Relaxed structures: RaCa2Sb2

In RaCa2Sb2, one Sb atom in 12 was replaced by S, Sn or Te. All runs used one cell of 30 atoms, in which the atoms and the lattice relaxed.

RaCa2Sb2 (P-3m1), relaxed in r2SCAN:
{"group": "P-3m1", "cell": {"a": 5.219, "c": 8.607}, "sites": [["Ca", "2d", "1/3", "2/3", 0.3669], ["Ra", "1a", 0, 0, 0], ["Sb", "2d", "1/3", "2/3", 0.741]]}

S substituting for Sb in RaCa2Sb2 (P-3m1), 1 in 12, spin-polarized, relaxed in r2SCAN:
{"group": "P31m", "cell": {"a": 8.959, "c": 17.185}, "sites": [["Ca", "1a", 0, 0, 0.3157], ["Ca", "1a", 0, 0, 0.8179], ["Ca", "2b", "1/3", "2/3", 0.3161], ["Ca", "2b", "1/3", "2/3", 0.8138], ["Ca", "3c", 0, 0.667, 0.184], ["Ca", "3c", 0, 0.681, 0.6821], ["Ra", "3c", 0, 0.3342, 0.9994], ["Ra", "3c", 0, 0.341, 0.4979], ["S", "1a", 0, 0, 0.6501], ["Sb", "1a", 0, 0, 0.1289], ["Sb", "2b", "1/3", "2/3", 0.1295], ["Sb", "2b", "1/3", "2/3", 0.6284], ["Sb", "3c", 0, 0.668, 0.8676], ["Sb", "3c", 0, 0.668, 0.373]]}

S substituting for Sb in RaCa2Sb2 (P-3m1), 1 in 12, spin-polarized, relaxed in PBEsol:
{"group": "P31m", "cell": {"a": 8.869, "c": 16.855}, "sites": [["Ca", "1a", 0, 0, 0.1816], ["Ca", "1a", 0, 0, 0.6842], ["Ca", "2b", "1/3", "2/3", 0.186], ["Ca", "2b", "1/3", "2/3", 0.6831], ["Ca", "3c", 0, 0.3182, 0.3188], ["Ca", "3c", 0, 0.3331, 0.8163], ["Ra", "3c", 0, 0.6602, 0.5015], ["Ra", "3c", 0, 0.6658, 0.0008], ["S", "1a", 0, 0, 0.3516], ["Sb", "1a", 0, 0, 0.8728], ["Sb", "2b", "1/3", "2/3", 0.3731], ["Sb", "2b", "1/3", "2/3", 0.8719], ["Sb", "3c", 0, 0.3319, 0.6253], ["Sb", "3c", 0, 0.3322, 0.1311]]}

Sn substituting for Sb in RaCa2Sb2 (P-3m1), 1 in 12, spin-polarized, relaxed in r2SCAN:
{"group": "P31m", "cell": {"a": 9.081, "c": 17.118}, "sites": [["Ca", "1a", 0, 0, 0.1839], ["Ca", "1a", 0, 0, 0.6825], ["Ca", "2b", "1/3", "2/3", 0.1836], ["Ca", "2b", "1/3", "2/3", 0.6824], ["Ca", "3c", 0, 0.6614, 0.318], ["Ca", "3c", 0, 0.6668, 0.8167], ["Ra", "3c", 0, 0.3334, 0], ["Ra", "3c", 0, 0.3366, 0.4991], ["Sb", "1a", 0, 0, 0.8705], ["Sb", "2b", "1/3", "2/3", 0.3711], ["Sb", "2b", "1/3", "2/3", 0.8703], ["Sb", "3c", 0, 0.6673, 0.1296], ["Sb", "3c", 0, 0.6674, 0.6289], ["Sn", "1a", 0, 0, 0.3717]]}

Sn substituting for Sb in RaCa2Sb2 (P-3m1), 1 in 12, spin-polarized, relaxed in PBEsol:
{"group": "P31m", "cell": {"a": 8.976, "c": 16.834}, "sites": [["Ca", "1a", 0, 0, 0.1829], ["Ca", "1a", 0, 0, 0.6819], ["Ca", "2b", "1/3", "2/3", 0.1826], ["Ca", "2b", "1/3", "2/3", 0.6826], ["Ca", "3c", 0, 0.6631, 0.3176], ["Ca", "3c", 0, 0.6668, 0.8174], ["Ra", "3c", 0, 0.3333, 0.9998], ["Ra", "3c", 0, 0.3359, 0.4998], ["Sb", "1a", 0, 0, 0.8717], ["Sb", "2b", "1/3", "2/3", 0.3721], ["Sb", "2b", "1/3", "2/3", 0.872], ["Sb", "3c", 0, 0.6667, 0.628], ["Sb", "3c", 0, 0.6668, 0.1274], ["Sn", "1a", 0, 0, 0.3744]]}

Te substituting for Sb in RaCa2Sb2 (P-3m1), 1 in 12, spin-polarized, relaxed in r2SCAN:
{"group": "P31m", "cell": {"a": 9.025, "c": 17.212}, "sites": [["Ca", "1a", 0, 0, 0.3154], ["Ca", "1a", 0, 0, 0.8213], ["Ca", "2b", "1/3", "2/3", 0.3155], ["Ca", "2b", "1/3", "2/3", 0.8173], ["Ca", "3c", 0, 0.6596, 0.685], ["Ca", "3c", 0, 0.667, 0.1835], ["Ra", "3c", 0, 0.3343, 0.0009], ["Ra", "3c", 0, 0.3399, 0.4965], ["Sb", "1a", 0, 0, 0.1288], ["Sb", "2b", "1/3", "2/3", 0.1293], ["Sb", "2b", "1/3", "2/3", 0.6289], ["Sb", "3c", 0, 0.6675, 0.8695], ["Sb", "3c", 0, 0.6678, 0.3712], ["Te", "1a", 0, 0, 0.6326]]}

Te substituting for Sb in RaCa2Sb2 (P-3m1), 1 in 12, spin-polarized, relaxed in PBEsol:
{"group": "P31m", "cell": {"a": 8.937, "c": 16.86}, "sites": [["Ca", "1a", 0, 0, 0.1786], ["Ca", "1a", 0, 0, 0.6842], ["Ca", "2b", "1/3", "2/3", 0.1823], ["Ca", "2b", "1/3", "2/3", 0.6833], ["Ca", "3c", 0, 0.333, 0.8169], ["Ca", "3c", 0, 0.34, 0.3159], ["Ra", "3c", 0, 0.6606, 0.5029], ["Ra", "3c", 0, 0.6657, 0.9994], ["Sb", "1a", 0, 0, 0.873], ["Sb", "2b", "1/3", "2/3", 0.3726], ["Sb", "2b", "1/3", "2/3", 0.8721], ["Sb", "3c", 0, 0.3319, 0.6271], ["Sb", "3c", 0, 0.3326, 0.1291], ["Te", "1a", 0, 0, 0.3696]]}
